Relaxed structures from a DFT study of O on N's site next to a vacancy of Ga in GaN (P63mc)

They can include metastable forms, forms that only their symmetry keeps from distorting, and reference structures, such as a clean host or a free molecule. Many lattices were held, and may come from another functional. Learned potentials proposed many of the starting structures, and made any amorphous part.

A supercell with the defect (35 Ga, 35 N and 1 O atoms, charge -2), relaxed in r2SCAN:
71
Lattice="-7.9599 2.7574 5.1846 7.9599 -2.7574 5.1846 4.7759 8.2721 5.1846" pbc="T T T"
N -0.004 1.841 1.942
Ga -1.591 0.929 2.584
Ga 1.595 0.913 2.646
N 6.399 -1.834 4.549
N -1.582 0.911 4.539
N 4.789 0.918 4.548
N 1.585 1.058 4.497
N -3.177 3.678 4.539
N -0.026 3.7 4.556
N 3.212 3.677 4.556
Ga 4.732 -0.942 5.17
Ga -3.177 1.835 5.183
Ga 0.041 1.811 5.18
Ga 3.147 1.789 5.173
Ga 6.361 1.837 5.185
Ga -1.598 4.61 5.189
Ga 1.6 4.569 5.18
Ga 4.773 4.601 5.192
Ga 3.17 7.356 5.179
N 4.782 -0.92 7.138
N -3.174 1.846 7.123
N -0.006 1.847 7.142
N 3.19 1.842 7.14
N 6.371 1.839 7.14
N -4.761 4.594 7.128
N -1.592 4.607 7.144
N 1.598 4.591 7.142
N 7.957 4.583 7.126
N 0.005 7.345 7.142
N 3.18 7.355 7.144
N 6.369 7.352 7.127
N 4.78 4.595 7.152
Ga 1.591 0.875 7.738
Ga 4.79 6.447 7.742
Ga -0.039 9.217 7.737
Ga -1.592 0.925 7.785
Ga 4.77 0.913 7.767
Ga 7.961 0.906 7.793
Ga -3.184 3.673 7.784
Ga 0.001 3.673 7.774
Ga 3.186 3.665 7.78
Ga 6.377 3.679 7.78
Ga 9.546 3.677 7.794
Ga -4.773 6.421 7.794
Ga 1.589 6.435 7.778
Ga 7.96 6.438 7.828
Ga -1.59 6.451 7.773
O 4.552 6.315 9.635
N 1.603 0.943 9.737
N 9.557 3.639 9.74
N 0.002 3.687 9.73
N 3.182 3.67 9.735
N 6.355 3.696 9.732
N -1.595 6.438 9.729
N 1.581 6.43 9.734
N 8.085 6.356 9.678
N 0.023 9.184 9.738
N -3.201 9.186 9.757
Ga -1.586 10.117 10.332
Ga 0.013 1.837 10.369
Ga 3.184 1.829 10.373
Ga 1.593 4.594 10.376
Ga 4.774 4.584 10.379
Ga 7.962 4.642 10.362
Ga -0.004 7.361 10.37
Ga 3.161 7.371 10.377
N 1.594 4.588 12.33
N 4.766 4.606 12.315
N 3.179 7.347 12.315
N 6.357 7.348 12.46
Ga 4.812 6.463 12.954

A supercell with the defect (35 Ga, 35 N and 1 O atoms, charge -2), relaxed in HSE06:
71
Lattice="-7.9599 2.7574 5.1846 7.9599 -2.7574 5.1846 4.7759 8.2721 5.1846" pbc="T T T"
N -0.007 1.843 1.942
Ga -1.592 0.93 2.583
Ga 1.595 0.916 2.644
N 6.404 -1.835 4.548
N -1.582 0.909 4.54
N 4.789 0.919 4.548
N 1.586 1.082 4.488
N -3.177 3.678 4.539
N -0.028 3.705 4.556
N 3.213 3.683 4.555
Ga 4.736 -0.942 5.168
Ga -3.176 1.835 5.182
Ga 0.041 1.815 5.177
Ga 3.148 1.794 5.171
Ga 6.361 1.837 5.183
Ga -1.598 4.611 5.187
Ga 1.6 4.57 5.178
Ga 4.773 4.602 5.19
Ga 3.171 7.356 5.177
N 4.782 -0.919 7.139
N -3.172 1.847 7.123
N -0.005 1.847 7.142
N 3.19 1.842 7.141
N 6.37 1.839 7.14
N -4.759 4.595 7.128
N -1.592 4.607 7.143
N 1.598 4.59 7.143
N 7.957 4.579 7.127
N 0.005 7.345 7.142
N 3.178 7.356 7.144
N 6.366 7.351 7.131
N 4.779 4.593 7.152
Ga 1.592 0.876 7.743
Ga 4.786 6.445 7.738
Ga -0.038 9.216 7.74
Ga -1.591 0.925 7.784
Ga 4.77 0.913 7.765
Ga 7.96 0.907 7.791
Ga -3.184 3.673 7.782
Ga 0 3.672 7.772
Ga 3.186 3.664 7.779
Ga 6.376 3.678 7.779
Ga 9.546 3.677 7.792
Ga -4.773 6.421 7.793
Ga 1.587 6.434 7.776
Ga 7.962 6.437 7.826
Ga -1.59 6.45 7.772
O 4.539 6.307 9.631
N 1.603 0.944 9.745
N 9.561 3.637 9.739
N 0.001 3.687 9.73
N 3.18 3.668 9.735
N 6.353 3.697 9.732
N 8.105 6.345 9.67
N -1.595 6.439 9.728
N 1.579 6.429 9.734
N 0.025 9.182 9.745
N -3.201 9.186 9.763
Ga -1.585 10.117 10.332
Ga 0.013 1.837 10.369
Ga 3.184 1.829 10.373
Ga 1.592 4.593 10.374
Ga 4.77 4.581 10.377
Ga 7.965 4.641 10.36
Ga -0.005 7.36 10.371
Ga 3.157 7.369 10.376
N 1.593 4.588 12.329
N 4.767 4.605 12.314
N 3.179 7.347 12.314
N 6.358 7.349 12.49
Ga 4.811 6.462 12.959

A supercell with the defect (35 Ga, 35 N and 1 O atoms, charge -2), relaxed in PBEsol:
71
Lattice="-7.9599 2.7574 5.1846 7.9599 -2.7574 5.1846 4.7759 8.2721 5.1846" pbc="T T T"
N -0.006 1.841 1.942
Ga -1.592 0.93 2.584
Ga 1.596 0.916 2.646
N 6.401 -1.834 4.548
N -1.582 0.911 4.539
N 4.788 0.918 4.548
N 1.586 1.064 4.496
N -3.177 3.678 4.539
N -0.027 3.702 4.556
N 3.213 3.679 4.556
Ga 4.735 -0.943 5.17
Ga -3.177 1.835 5.183
Ga 0.041 1.813 5.18
Ga 3.148 1.791 5.173
Ga 6.361 1.837 5.184
Ga -1.598 4.611 5.188
Ga 1.6 4.568 5.179
Ga 4.773 4.602 5.191
Ga 3.17 7.356 5.178
N 4.781 -0.92 7.137
N -3.174 1.847 7.123
N -0.005 1.846 7.142
N 3.189 1.842 7.139
N 6.371 1.839 7.14
N -4.76 4.594 7.128
N -1.592 4.607 7.143
N 1.598 4.59 7.142
N 7.957 4.582 7.127
N 0.005 7.346 7.141
N 3.178 7.356 7.144
N 6.369 7.352 7.129
N 4.78 4.594 7.152
Ga 1.592 0.875 7.741
Ga 4.787 6.447 7.739
Ga -0.039 9.217 7.738
Ga -1.591 0.925 7.785
Ga 4.77 0.914 7.767
Ga 7.961 0.906 7.793
Ga -3.183 3.673 7.784
Ga 0.001 3.673 7.774
Ga 3.186 3.665 7.78
Ga 6.376 3.678 7.78
Ga 9.546 3.677 7.794
Ga -4.773 6.421 7.795
Ga 1.588 6.434 7.777
Ga 7.963 6.437 7.827
Ga -1.59 6.451 7.773
O 4.552 6.316 9.636
N 1.604 0.944 9.739
N 9.558 3.638 9.74
N 0.001 3.687 9.73
N 3.18 3.668 9.735
N 6.355 3.697 9.732
N -1.596 6.438 9.728
N 1.579 6.429 9.733
N 8.09 6.354 9.677
N 0.024 9.184 9.74
N -3.201 9.187 9.758
Ga -1.586 10.117 10.333
Ga 0.014 1.837 10.37
Ga 3.185 1.829 10.374
Ga 1.592 4.593 10.376
Ga 4.771 4.582 10.378
Ga 7.963 4.642 10.361
Ga -0.006 7.36 10.371
Ga 3.156 7.37 10.377
N 1.594 4.588 12.329
N 4.766 4.606 12.315
N 3.179 7.347 12.315
N 6.358 7.349 12.462
Ga 4.812 6.464 12.955

A supercell with the defect (35 Ga, 35 N and 1 O atoms, charge -2), relaxed in RPBE:
71
Lattice="-7.9599 2.7574 5.1846 7.9599 -2.7574 5.1846 4.7759 8.2721 5.1846" pbc="T T T"
N -0.001 1.838 1.944
Ga -1.593 0.931 2.584
Ga 1.595 0.909 2.657
N -1.582 0.914 4.539
N 4.787 0.918 4.549
N 1.584 0.998 4.519
N -3.177 3.679 4.54
N 6.39 -1.833 4.55
N -0.023 3.693 4.557
N 3.209 3.672 4.558
Ga 4.719 -0.943 5.169
Ga -3.179 1.834 5.182
Ga 0.048 1.803 5.179
Ga 3.14 1.78 5.172
Ga 6.36 1.836 5.185
Ga -1.595 4.608 5.189
Ga 1.599 4.57 5.18
Ga 4.773 4.601 5.191
Ga 3.172 7.356 5.179
N 4.78 -0.919 7.137
N -3.179 1.844 7.125
N -0.006 1.846 7.142
N 3.189 1.842 7.139
N 6.372 1.838 7.141
N -4.765 4.593 7.13
N -1.592 4.606 7.144
N 1.598 4.592 7.143
N 7.959 4.588 7.128
N 0.006 7.346 7.142
N 3.183 7.355 7.146
N 6.372 7.354 7.125
N 4.781 4.597 7.154
Ga 1.591 0.866 7.73
Ga 4.796 6.451 7.747
Ga -0.048 9.222 7.727
Ga -1.593 0.925 7.785
Ga 4.77 0.914 7.767
Ga 7.962 0.905 7.793
Ga -3.184 3.673 7.784
Ga 0.002 3.671 7.774
Ga 3.187 3.666 7.78
Ga 6.379 3.679 7.78
Ga 9.548 3.679 7.794
Ga -4.772 6.422 7.795
Ga 1.59 6.436 7.778
Ga 7.956 6.441 7.839
Ga -1.589 6.45 7.774
N 1.602 0.941 9.73
N 9.555 3.645 9.742
N 0.003 3.687 9.731
N 3.186 3.675 9.736
N 6.36 3.694 9.732
O 4.602 6.343 9.656
N -1.593 6.438 9.731
N 1.588 6.432 9.734
N 8.03 6.386 9.701
N 0.02 9.186 9.73
N -3.199 9.188 9.752
Ga -1.585 10.117 10.335
Ga 0.011 1.835 10.368
Ga 3.182 1.83 10.372
Ga 1.594 4.595 10.377
Ga 4.781 4.588 10.381
Ga 7.959 4.653 10.362
Ga -0.002 7.364 10.37
Ga 3.169 7.373 10.379
N 1.594 4.59 12.331
N 4.767 4.606 12.318
N 3.181 7.347 12.317
N 6.356 7.348 12.395
Ga 4.82 6.467 12.948
